Relaxed structures: F-43m AlP(111)A on Pmn21 Cu2MgSiSe4(010)

8 cells of AlP(111)A on 2 of Cu2MgSiSe4(010), with [10-1] along [100]; the film is strained by +2.5% and −2.9% in the plane and +0.2% along its normal. The learned potential PET-MAD placed the film on the substrate, for up to three pairs of terminations. DFT then relaxed up to 6 Å on each side of the interface, with the rest of the substrate held and the rest of the film rigid, and the same atoms of each slab alone.

The interface (56 Al, 32 Cu, 16 Mg, 56 P, 64 Se and 16 Si atoms), relaxed in r2SCAN+rVV10:
240
Lattice="0 7.916 0 -12.9898 0 0 0 0 60.48" pbc="T T F"
Se -12.236 1.826 6.569
Se -5.741 1.826 6.569
Se -12.236 6.089 6.57
Se -5.741 6.089 6.57
Cu -10.071 1.979 7.388
Cu -3.576 1.979 7.388
Cu -10.074 5.93 7.392
Cu -3.579 5.93 7.392
Se -8.787 7.913 7.537
Se -2.292 7.913 7.537
Si -12.964 0 7.729
Si -6.469 0 7.729
Mg -12.835 3.958 7.907
Mg -6.34 3.958 7.907
Se -8.974 3.956 8.014
Se -2.479 3.956 8.014
Se -12.277 0.002 9.937
Se -5.782 0.002 9.937
Mg -9.687 7.915 9.962
Mg -3.192 7.915 9.962
Si -9.695 3.958 10.187
Si -3.2 3.958 10.187
Se -11.981 3.958 10.319
Se -5.486 3.958 10.319
Cu -6.499 1.954 11.134
Cu -0.004 1.954 11.134
Cu -6.499 5.962 11.134
Cu -0.004 5.962 11.134
Se -8.885 2.12 11.271
Se -2.39 2.12 11.271
Se -8.885 5.796 11.271
Se -2.39 5.796 11.271
Se -12.132 1.838 13.405
Se -5.637 1.838 13.405
Se -12.132 6.078 13.405
Se -5.637 6.078 13.405
Cu -9.746 2.004 13.542
Cu -3.251 2.004 13.542
Cu -9.746 5.912 13.542
Cu -3.251 5.912 13.542
Se -8.732 0 14.393
Se -2.237 0 14.393
Si -12.933 0 14.523
Si -6.438 0 14.523
Mg -12.912 3.958 14.676
Se -8.998 3.958 14.731
Mg -6.417 3.958 14.676
Se -2.503 3.958 14.731
Se -12.245 0 16.708
Se -5.75 0 16.708
Mg -9.665 0 16.763
Mg -3.17 0 16.763
Si -9.686 3.958 16.916
Si -3.191 3.958 16.916
Se -11.98 3.958 17.046
Se -5.485 3.958 17.046
Cu -6.499 1.954 17.897
Cu -0.004 1.954 17.897
Cu -6.499 5.962 17.897
Cu -0.004 5.962 17.897
Se -8.885 2.12 18.034
Se -2.39 2.12 18.034
Se -8.885 5.796 18.034
Se -2.39 5.796 18.034
Se -12.132 1.838 20.168
Se -5.637 1.838 20.168
Se -12.132 6.078 20.168
Se -5.637 6.078 20.168
Cu -9.746 2.004 20.305
Cu -3.251 2.004 20.305
Cu -9.746 5.912 20.305
Cu -3.251 5.912 20.305
Se -8.732 0 21.156
Se -2.237 0 21.156
Si -12.933 0 21.286
Si -6.438 0 21.286
Mg -12.912 3.958 21.439
Mg -6.417 3.958 21.439
Se -8.998 3.958 21.494
Se -2.503 3.958 21.494
Se -12.245 0 23.471
Mg -9.665 0 23.526
Se -5.75 0 23.471
Mg -3.17 0 23.526
Si -9.686 3.958 23.679
Si -3.191 3.958 23.679
Se -11.98 3.958 23.809
Se -5.485 3.958 23.809
Cu -6.499 1.954 24.66
Cu -0.004 1.954 24.66
Cu -6.499 5.962 24.66
Cu -0.004 5.962 24.66
Se -8.885 2.12 24.797
Se -2.39 2.12 24.797
Se -8.885 5.796 24.797
Se -2.39 5.796 24.797
Se -12.148 1.821 26.951
Se -5.651 1.822 26.954
Cu -9.777 1.996 27.044
Cu -3.281 1.991 27.043
Cu -9.778 5.922 27.044
Cu -3.281 5.927 27.043
Se -12.148 6.097 26.951
Se -5.652 6.096 26.954
Se -8.726 0.001 27.823
Se -2.238 0.001 27.843
Si -12.946 0.001 28.116
Si -6.446 0.001 28.125
Se -2.502 3.959 28.141
Mg -12.899 3.959 28.201
Se -9.003 3.959 28.151
Mg -6.415 3.959 28.197
Mg -9.745 0.002 30.135
Mg -3.272 0.003 30.159
Si -9.681 3.96 30.325
Si -3.167 3.96 30.314
Se -12.295 7.914 30.345
Se -5.813 0.002 30.352
Se -11.949 3.957 30.568
Se -5.442 3.96 30.565
Se -8.76 2.091 31.305
Se -2.262 2.094 31.302
Se -8.761 5.829 31.305
Se -2.264 5.827 31.302
Cu -12.774 2.008 31.842
Cu -6.306 1.979 31.835
Cu -12.781 5.899 31.845
Cu -6.306 5.941 31.835
Al -9.581 1.883 33.697
Al -3.079 2.145 33.702
Al -3.079 5.778 33.702
Al -9.58 6.039 33.696
Al -12.753 0.006 33.834
P -5.381 1.833 33.919
P -11.884 2.135 33.93
Al -6.258 3.962 33.85
P -11.884 5.794 33.93
P -5.381 6.091 33.919
P -8.328 0.004 34.162
P -2.09 0.004 34.183
P -8.57 3.961 34.285
P -1.807 3.961 34.279
Al -8.796 0.003 36.439
Al -5.558 1.944 36.352
Al -12.058 2.006 36.364
Al -12.058 5.915 36.364
Al -5.558 5.978 36.352
Al -2.256 0.003 36.543
Al -2.31 3.961 36.511
Al -8.743 3.961 36.606
P -11.027 0.003 37.203
P -4.497 0.003 37.224
P -11.002 3.961 37.225
P -4.554 3.961 37.208
P -7.724 1.951 37.278
P -1.234 1.991 37.281
P -1.234 5.931 37.281
P -7.724 5.971 37.278
Al -11.004 0.003 39.618
Al -4.509 0.003 39.618
Al -7.757 1.982 39.618
Al -1.262 1.982 39.618
Al -11.004 3.961 39.618
Al -4.509 3.961 39.618
Al -7.757 5.94 39.618
Al -1.262 5.94 39.618
P -6.709 0.003 40.413
P -0.214 0.003 40.413
P -9.957 1.982 40.413
P -3.462 1.982 40.413
P -6.709 3.961 40.413
P -0.214 3.961 40.413
P -9.957 5.94 40.413
P -3.462 5.94 40.413
Al -6.674 0.003 42.779
Al -0.179 0.003 42.779
Al -9.922 1.982 42.779
Al -3.427 1.982 42.779
Al -6.674 3.961 42.779
Al -0.179 3.961 42.779
Al -9.922 5.94 42.779
Al -3.427 5.94 42.779
P -8.874 0.003 43.574
P -2.38 0.003 43.574
P -12.122 1.982 43.574
P -5.627 1.982 43.574
P -8.874 3.961 43.574
P -2.38 3.961 43.574
P -12.122 5.94 43.574
P -5.627 5.94 43.574
Al -8.839 0.003 45.941
Al -2.344 0.003 45.941
Al -12.087 1.982 45.941
Al -5.592 1.982 45.941
Al -8.839 3.961 45.941
Al -2.344 3.961 45.941
Al -12.087 5.94 45.941
Al -5.592 5.94 45.941
P -11.039 0.003 46.735
P -4.545 0.003 46.735
P -7.792 1.982 46.735
P -1.297 1.982 46.735
P -11.039 3.961 46.735
P -4.545 3.961 46.735
P -7.792 5.94 46.735
P -1.297 5.94 46.735
Al -11.004 0.003 49.102
Al -4.509 0.003 49.102
Al -7.757 1.982 49.102
Al -1.262 1.982 49.102
Al -11.004 3.961 49.102
Al -4.509 3.961 49.102
Al -7.757 5.94 49.102
Al -1.262 5.94 49.102
P -6.729 0.003 49.825
P -9.965 1.979 49.831
P -3.47 1.986 49.832
P -0.234 3.961 49.825
P -9.965 5.944 49.832
P -3.47 5.937 49.831
P -0.213 0.004 50.056
P -6.708 3.962 50.056
Al -6.958 0.007 52.156
Al -9.935 1.858 52.174
Al -3.437 2.118 52.174
Al -0.463 3.965 52.156
Al -3.441 5.816 52.174
Al -9.932 6.076 52.174
Al -0.217 0.012 52.525
Al -6.712 3.97 52.525
P -2.527 0.007 53.024
P -9.021 3.965 53.024
P -5.67 1.864 53.058
P -12.162 2.115 53.062
P -12.164 5.822 53.058
P -5.668 6.073 53.062
P -8.994 0.01 53.217
P -2.499 3.968 53.217
Al -4.617 0.011 53.95
Al -11.111 3.969 53.95

The strained slab of F-43m AlP(111)A alone (56 Al and 56 P atoms), relaxed in r2SCAN+rVV10:
112
Lattice="0 7.916 0 -12.9898 0 0 0 0 33.6" pbc="T T F"
Al -12.838 0.005 6.817
Al -9.827 1.839 6.807
Al -3.335 2.129 6.806
Al -6.344 3.964 6.817
Al -3.333 5.799 6.807
Al -9.828 6.086 6.807
P -8.45 0.004 6.88
P -2.214 0.006 6.923
P -5.585 1.809 6.856
P -12.077 2.159 6.856
P -8.709 3.963 6.923
P -1.957 3.963 6.879
P -12.078 5.766 6.856
P -5.583 6.118 6.856
Al -8.739 0.005 9.245
Al -12.002 1.992 9.236
Al -5.507 1.975 9.236
Al -2.245 3.963 9.244
Al -12.002 5.933 9.236
Al -5.507 5.951 9.236
Al -2.254 0.005 9.346
Al -8.749 3.963 9.346
P -10.957 0.005 10.083
P -4.473 0.005 10.088
P -7.705 1.977 10.091
P -1.21 1.991 10.091
P -10.969 3.963 10.088
P -4.463 3.963 10.083
P -7.704 5.949 10.091
P -1.21 5.935 10.091
Al -10.99 0.004 12.455
Al -4.495 0.004 12.455
Al -7.743 1.983 12.455
Al -1.248 1.983 12.455
Al -10.99 3.962 12.455
Al -4.495 3.962 12.455
Al -7.743 5.941 12.455
Al -1.248 5.941 12.455
P -6.695 0.005 13.249
P -0.201 0.005 13.249
P -9.943 1.984 13.249
P -3.448 1.984 13.249
P -6.695 3.963 13.249
P -0.201 3.963 13.249
P -9.943 5.942 13.249
P -3.448 5.942 13.249
Al -6.66 0.004 15.616
Al -0.165 0.004 15.616
Al -9.908 1.983 15.616
Al -3.413 1.983 15.616
Al -6.66 3.962 15.616
Al -0.165 3.962 15.616
Al -9.908 5.941 15.616
Al -3.413 5.941 15.616
P -8.86 0.005 16.41
P -2.365 0.005 16.41
P -12.108 1.984 16.41
P -5.613 1.984 16.41
P -8.86 3.963 16.41
P -2.365 3.963 16.41
P -12.108 5.942 16.41
P -5.613 5.942 16.41
Al -8.825 0.004 18.777
Al -2.33 0.004 18.777
Al -12.073 1.983 18.777
Al -5.578 1.983 18.777
Al -8.825 3.962 18.777
Al -2.33 3.962 18.777
Al -12.073 5.941 18.777
Al -5.578 5.941 18.777
P -11.025 0.005 19.572
P -4.53 0.005 19.572
P -7.778 1.984 19.572
P -1.283 1.984 19.572
P -11.025 3.963 19.572
P -4.53 3.963 19.572
P -7.778 5.942 19.572
P -1.283 5.942 19.572
Al -10.99 0.004 21.938
Al -4.495 0.004 21.938
Al -7.743 1.983 21.938
Al -1.248 1.983 21.938
Al -10.99 3.962 21.938
Al -4.495 3.962 21.938
Al -7.743 5.941 21.938
Al -1.248 5.941 21.938
P -6.715 0.004 22.662
P -9.951 1.98 22.668
P -3.456 1.987 22.669
P -0.221 3.962 22.662
P -9.951 5.945 22.669
P -3.456 5.938 22.668
P -0.199 0.006 22.892
P -6.694 3.963 22.892
Al -6.944 0.008 24.992
Al -9.921 1.859 25.01
Al -3.423 2.12 25.011
Al -0.449 3.966 24.992
Al -3.427 5.817 25.01
Al -9.918 6.078 25.011
Al -0.203 0.013 25.362
Al -6.698 3.971 25.362
P -2.513 0.008 25.861
P -5.655 1.866 25.895
P -12.148 2.116 25.898
P -9.008 3.966 25.861
P -12.15 5.824 25.895
P -5.654 6.074 25.898
P -8.98 0.011 26.053
P -2.485 3.969 26.053
Al -4.603 0.012 26.786
Al -11.098 3.97 26.786

The interface (56 Al, 32 Cu, 16 Mg, 56 P, 64 Se and 16 Si atoms), relaxed in r2SCAN+rVV10:
240
Lattice="0 7.916 0 -12.9898 0 0 0 0 61.44" pbc="T T F"
Se -12.236 1.826 6.871
Se -5.741 1.826 6.871
Se -12.236 6.089 6.872
Se -5.741 6.089 6.872
Cu -10.071 1.979 7.69
Cu -3.576 1.979 7.69
Cu -10.074 5.93 7.694
Cu -3.579 5.93 7.694
Se -8.787 7.913 7.84
Se -2.292 7.913 7.84
Si -12.964 0 8.031
Si -6.469 0 8.031
Mg -12.835 3.958 8.209
Mg -6.34 3.958 8.209
Se -8.974 3.956 8.316
Se -2.479 3.956 8.316
Se -12.277 0.002 10.239
Se -5.782 0.002 10.239
Mg -9.687 7.915 10.265
Mg -3.192 7.915 10.265
Si -9.695 3.958 10.489
Si -3.2 3.958 10.489
Se -11.981 3.958 10.621
Se -5.486 3.958 10.621
Cu -6.499 1.954 11.437
Cu -0.004 1.954 11.437
Cu -6.499 5.962 11.437
Cu -0.004 5.962 11.437
Se -8.885 2.12 11.574
Se -2.39 2.12 11.574
Se -8.885 5.796 11.574
Se -2.39 5.796 11.574
Se -12.132 1.838 13.708
Se -5.637 1.838 13.708
Se -12.132 6.078 13.708
Se -5.637 6.078 13.708
Cu -9.746 2.004 13.845
Cu -3.251 2.004 13.845
Cu -9.746 5.912 13.845
Cu -3.251 5.912 13.845
Se -8.732 0 14.696
Se -2.237 0 14.696
Si -12.933 0 14.826
Si -6.438 0 14.826
Mg -12.912 3.958 14.979
Se -8.998 3.958 15.033
Mg -6.417 3.958 14.979
Se -2.503 3.958 15.033
Se -12.245 0 17.011
Se -5.75 0 17.011
Mg -9.665 0 17.066
Mg -3.17 0 17.066
Si -9.686 3.958 17.218
Si -3.191 3.958 17.218
Se -11.98 3.958 17.349
Se -5.485 3.958 17.349
Cu -6.499 1.954 18.199
Cu -0.004 1.954 18.199
Cu -6.499 5.962 18.199
Cu -0.004 5.962 18.199
Se -8.885 2.12 18.336
Se -2.39 2.12 18.336
Se -8.885 5.796 18.336
Se -2.39 5.796 18.336
Se -12.132 1.838 20.471
Se -5.637 1.838 20.471
Se -12.132 6.078 20.471
Se -5.637 6.078 20.471
Cu -9.746 2.004 20.608
Cu -3.251 2.004 20.608
Cu -9.746 5.912 20.608
Cu -3.251 5.912 20.608
Se -8.732 0 21.458
Se -2.237 0 21.458
Si -12.933 0 21.589
Si -6.438 0 21.589
Mg -12.912 3.958 21.741
Mg -6.417 3.958 21.741
Se -8.998 3.958 21.796
Se -2.503 3.958 21.796
Se -12.245 0 23.774
Mg -9.665 0 23.828
Se -5.75 0 23.774
Mg -3.17 0 23.828
Si -9.686 3.958 23.981
Si -3.191 3.958 23.981
Se -11.98 3.958 24.111
Se -5.485 3.958 24.111
Cu -6.499 1.954 24.962
Cu -0.004 1.954 24.962
Cu -6.499 5.962 24.962
Cu -0.004 5.962 24.962
Se -8.885 2.12 25.099
Se -2.39 2.12 25.099
Se -8.885 5.796 25.099
Se -2.39 5.796 25.099
Se -5.63 1.827 27.209
Se -12.136 1.974 27.179
Se -5.598 5.974 27.165
Se -12.113 6.13 27.201
Cu -3.236 1.929 27.379
Cu -9.743 2.045 27.37
Cu -9.717 5.831 27.408
Cu -3.179 5.93 27.419
Si -6.493 7.838 28.154
Se -8.791 7.908 28.196
Si -12.909 0.108 28.253
Se -2.229 0.009 28.389
Mg -12.885 4.072 28.56
Se -8.853 3.907 28.669
Mg -6.255 3.92 28.665
Se -2.502 3.896 28.652
Se -5.815 7.661 30.281
Se -12.065 0.031 30.353
Mg -9.451 7.903 30.708
Se -11.775 3.842 30.888
Si -9.474 3.959 30.886
Si -2.997 4.011 30.892
Mg -3.276 7.882 30.853
Se -5.301 3.748 31.159
Cu -12.983 1.89 31.448
Cu -12.708 5.919 31.409
Cu -5.41 1.486 31.933
Se -2.061 5.817 31.856
Se -8.573 5.783 31.957
Se -8.744 2.158 32.164
Se -2.204 2.19 32.154
Cu -6.103 5.821 32.241
P -4.827 7.492 33.078
P -11.758 6.623 33.293
Al -9.416 2.514 34.641
Al -2.814 2.622 34.712
Al -9.804 6.491 34.727
Al -3.226 6.686 34.747
Al -6.197 4.772 34.808
Al -12.551 0.319 34.898
Al -6.081 0.494 34.854
Al -12.556 4.953 34.885
P -11.681 2.617 35.318
P -8.414 0.497 35.374
P -5.116 2.661 35.382
P -8.473 4.569 35.396
P -1.905 4.712 35.387
P -1.867 0.591 35.48
P -5.203 6.518 35.983
P -11.58 6.579 36.248
Al -8.425 0.575 37.829
Al -11.683 2.587 37.798
Al -1.913 4.583 37.834
Al -1.918 0.61 37.896
Al -5.169 2.602 37.851
Al -8.432 4.54 37.852
Al -5.184 6.495 38.248
Al -11.631 6.552 38.457
P -4.122 0.639 38.746
P -7.374 2.562 38.665
P -0.879 2.6 38.679
P -10.577 0.707 38.792
P -10.593 4.471 38.79
P -4.079 4.499 38.777
P -7.455 6.52 38.764
P -0.948 6.545 38.794
Al -10.651 0.601 41.125
Al -4.156 0.601 41.125
Al -7.404 2.58 41.125
Al -0.909 2.58 41.125
Al -10.651 4.559 41.125
Al -4.156 4.559 41.125
Al -7.404 6.538 41.125
Al -0.909 6.538 41.125
P -12.851 0.601 41.92
P -6.356 0.601 41.92
P -9.604 2.58 41.92
P -3.109 2.58 41.92
P -12.851 4.559 41.92
P -6.356 4.559 41.92
P -9.604 6.538 41.92
P -3.109 6.538 41.92
Al -12.816 0.601 44.286
Al -6.321 0.601 44.286
Al -9.569 2.58 44.286
Al -3.074 2.58 44.286
Al -12.816 4.559 44.286
Al -6.321 4.559 44.286
Al -9.569 6.538 44.286
Al -3.074 6.538 44.286
P -8.521 0.601 45.081
P -2.026 0.601 45.081
P -11.769 2.58 45.081
P -5.274 2.58 45.081
P -8.521 4.559 45.081
P -2.026 4.559 45.081
P -11.769 6.538 45.081
P -5.274 6.538 45.081
Al -8.486 0.601 47.448
Al -1.991 0.601 47.448
Al -11.733 2.58 47.448
Al -5.239 2.58 47.448
Al -8.486 4.559 47.448
Al -1.991 4.559 47.448
Al -11.733 6.538 47.448
Al -5.239 6.538 47.448
P -10.686 0.601 48.242
P -4.191 0.601 48.242
P -7.439 2.58 48.242
P -0.944 2.58 48.242
P -10.686 4.559 48.242
P -4.191 4.559 48.242
P -7.439 6.538 48.242
P -0.944 6.538 48.242
Al -10.699 0.59 50.616
Al -4.204 0.626 50.615
Al -7.469 2.586 50.61
Al -0.985 2.587 50.615
Al -4.204 4.548 50.616
Al -10.699 4.584 50.615
Al -7.48 6.545 50.615
Al -0.974 6.544 50.61
P -12.905 0.625 51.409
P -6.41 0.59 51.408
P -9.698 2.587 51.406
P -3.175 2.587 51.382
P -12.905 4.548 51.408
P -6.41 4.583 51.409
P -9.669 6.545 51.382
P -3.203 6.545 51.406
Al -0.18 0.19 53.722
Al -6.675 1.031 53.719
Al -9.275 2.591 53.741
Al -6.675 4.148 53.722
Al -0.18 4.989 53.719
Al -2.78 6.549 53.741
Al -3.211 2.592 53.757
Al -9.705 6.55 53.757
P -8.685 0.578 54.717
P -2.189 0.645 54.715
P -2.19 4.536 54.717
P -8.684 4.603 54.715
P -5.354 2.588 54.75
P -11.849 6.546 54.75

The strained slab of F-43m AlP(111)A alone (56 Al and 56 P atoms), relaxed in r2SCAN+rVV10:
112
Lattice="0 7.916 0 -12.9898 0 0 0 0 35.84" pbc="T T F"
P -7.406 2.508 7.123
P -0.911 2.509 7.123
Al -12.9 0.895 8.642
Al -6.405 0.895 8.642
Al -12.9 4.123 8.643
Al -6.405 4.122 8.642
Al -9.157 2.509 8.747
Al -2.662 2.509 8.747
P -11.914 6.467 9.18
P -5.42 6.466 9.18
Al -9.628 6.467 9.28
Al -3.134 6.467 9.28
P -11.446 2.509 9.557
P -4.95 2.509 9.557
P -8.463 0.475 9.709
P -1.968 0.475 9.709
P -8.463 4.543 9.709
P -1.968 4.543 9.71
Al -11.805 6.467 11.725
Al -5.31 6.467 11.726
Al -11.663 2.509 11.905
Al -5.168 2.509 11.904
Al -8.507 0.521 12.041
Al -2.012 0.52 12.041
Al -8.507 4.497 12.041
Al -2.012 4.497 12.041
P -10.742 0.481 12.712
P -4.247 0.481 12.711
P -7.408 2.509 12.72
P -0.914 2.509 12.721
P -10.742 4.537 12.711
P -4.247 4.536 12.711
P -7.426 6.467 12.748
P -0.93 6.467 12.748
Al -10.727 0.53 15.091
Al -4.232 0.53 15.091
Al -7.479 2.509 15.091
Al -0.984 2.509 15.091
Al -10.727 4.488 15.091
Al -4.232 4.488 15.091
Al -7.479 6.467 15.091
Al -0.984 6.467 15.091
P -12.927 0.53 15.885
P -6.432 0.53 15.885
P -9.68 2.509 15.885
P -3.185 2.509 15.885
P -12.927 4.488 15.885
P -6.432 4.488 15.885
P -9.68 6.467 15.885
P -3.185 6.467 15.885
Al -12.892 0.53 18.252
Al -6.397 0.53 18.252
Al -9.644 2.509 18.252
Al -3.149 2.509 18.252
Al -12.892 4.488 18.252
Al -6.397 4.488 18.252
Al -9.644 6.467 18.252
Al -3.149 6.467 18.252
P -8.597 0.53 19.046
P -2.102 0.53 19.046
P -11.845 2.509 19.046
P -5.35 2.509 19.046
P -8.597 4.488 19.046
P -2.102 4.488 19.046
P -11.845 6.467 19.046
P -5.35 6.467 19.046
Al -8.562 0.53 21.413
Al -2.067 0.53 21.413
Al -11.809 2.509 21.413
Al -5.314 2.509 21.413
Al -8.562 4.488 21.413
Al -2.067 4.488 21.413
Al -11.809 6.467 21.413
Al -5.314 6.467 21.413
P -10.762 0.53 22.207
P -4.267 0.53 22.207
P -7.514 2.509 22.207
P -1.02 2.509 22.207
P -10.762 4.488 22.207
P -4.267 4.488 22.207
P -7.514 6.467 22.207
P -1.02 6.467 22.207
Al -10.775 0.518 24.581
Al -4.28 0.555 24.58
Al -7.545 2.515 24.576
Al -1.061 2.516 24.581
Al -10.775 4.513 24.58
Al -4.28 4.477 24.581
Al -7.556 6.474 24.581
Al -1.05 6.473 24.576
P -3.25 2.516 25.347
P -9.745 6.474 25.347
P -6.486 0.519 25.373
P -12.981 0.554 25.374
P -9.774 2.516 25.371
P -12.98 4.477 25.373
P -6.486 4.512 25.374
P -3.279 6.474 25.371
Al -0.256 0.119 27.687
Al -6.75 0.96 27.684
Al -9.351 2.52 27.706
Al -3.286 2.521 27.722
Al -6.751 4.077 27.687
Al -0.256 4.918 27.684
Al -9.781 6.479 27.722
Al -2.856 6.478 27.706
P -8.761 0.507 28.682
P -2.265 0.574 28.68
P -5.43 2.517 28.715
P -8.76 4.532 28.68
P -2.266 4.465 28.682
P -11.925 6.475 28.715
